Relaxed structures: AgIn2 with Au on 1 of 8 Ag sites

The cell and atoms relaxed within their starting symmetry. The learned potential PET-MAD chose the sites of any additives.

The crystal (Ag7AuIn16), relaxed in r2SCAN:
{"group": "I422", "cell": {"a": 9.75, "c": 11.291}, "sites": [["Ag", "2a", 0, 0, 0], ["Ag", "4c", 0, 0.5, 0], ["Ag", "4d", 0, 0.5, 0.25], ["Ag", "4e", 0, 0, 0.247], ["Au", "2b", 0, 0, 0.5], ["In", "16k", 0.0934, 0.2487, 0.6248], ["In", "16k", 0.0969, 0.2504, 0.1247]]}
